Relaxed surfaces of Mn11Ge8 (Pnma)

Miller indices refer to the conventional cell with roughly a = 13.0 Å, b = 5.0 Å, c = 15.7 Å. A slab's termination, or an adsorbate's site, needn't be the most stable one. Unless it was free, the lattice is the bulk crystal's, which may come from another functional.

A (100) slab (32 Ge and 44 Mn atoms, net moment 143.5 μB), relaxed in r2SCAN:
76
Lattice="5.0742 0 0 0 15.9581 0 0 0 27.3587" pbc="T T F"
Ge 1.269 11.992 6.963
Ge 3.806 7.861 7.741
Mn 1.269 14.406 7.668
Ge 1.269 0.918 7.754
Ge 1.269 4.835 7.935
Mn 0.013 9.989 7.925
Mn 2.524 9.989 7.925
Mn 3.806 12.84 7.865
Mn 3.806 0.16 8.424
Mn 3.806 5.455 8.533
Mn 1.269 7.309 8.678
Mn 2.548 2.798 8.788
Mn 5.063 2.798 8.788
Mn 1.269 12.029 9.604
Ge 3.806 11.141 9.815
Ge 2.569 14.18 9.859
Ge 5.042 14.18 9.859
Ge 1.269 9.521 10.075
Mn 3.806 8.492 10.445
Mn 1.269 0.415 10.523
Ge 3.806 1.481 10.62
Ge 0.015 6.174 10.743
Ge 2.522 6.174 10.743
Ge 1.269 3.093 10.956
Mn 3.806 4.008 11.075
Mn 0.025 10.77 11.943
Mn 2.512 10.77 11.943
Mn 1.269 13.517 11.926
Mn 3.806 15.266 11.919
Mn 1.269 8.072 12.035
Ge 3.806 12.85 12.648
Mn 1.269 4.869 12.733
Mn 2.546 1.93 12.821
Mn 5.065 1.93 12.821
Mn 3.806 6.443 13.022
Ge 3.806 8.98 13.048
Ge 1.269 15.705 13.001
Ge 3.806 4.044 13.53
Ge 1.269 11.914 13.828
Ge 1.269 6.978 14.31
Mn 1.269 9.515 14.337
Ge 3.806 0.253 14.358
Mn 0.009 14.028 14.538
Mn 2.528 14.028 14.538
Mn 3.806 11.089 14.626
Ge 1.269 3.108 14.711
Mn 3.806 7.886 15.324
Mn 1.269 0.692 15.439
Mn 3.806 2.441 15.432
Mn 2.562 5.188 15.416
Mn 5.049 5.188 15.416
Mn 1.269 11.95 16.284
Ge 3.806 12.866 16.403
Ge 2.552 9.784 16.616
Ge 5.06 9.784 16.616
Ge 1.269 14.477 16.738
Mn 3.806 15.543 16.836
Mn 1.269 7.466 16.914
Ge 3.806 6.437 17.283
Ge 0.032 1.778 17.499
Ge 2.505 1.778 17.499
Ge 1.269 4.817 17.544
Mn 3.806 3.929 17.754
Mn 0.011 13.16 18.571
Mn 2.526 13.16 18.571
Mn 3.806 8.65 18.681
Mn 1.269 10.503 18.825
Mn 1.269 15.798 18.934
Mn 2.55 5.969 19.434
Mn 5.061 5.969 19.434
Ge 3.806 11.123 19.424
Mn 1.269 3.118 19.494
Ge 1.269 8.097 19.618
Ge 3.806 15.04 19.605
Mn 3.806 1.552 19.691
Ge 3.806 3.966 20.396
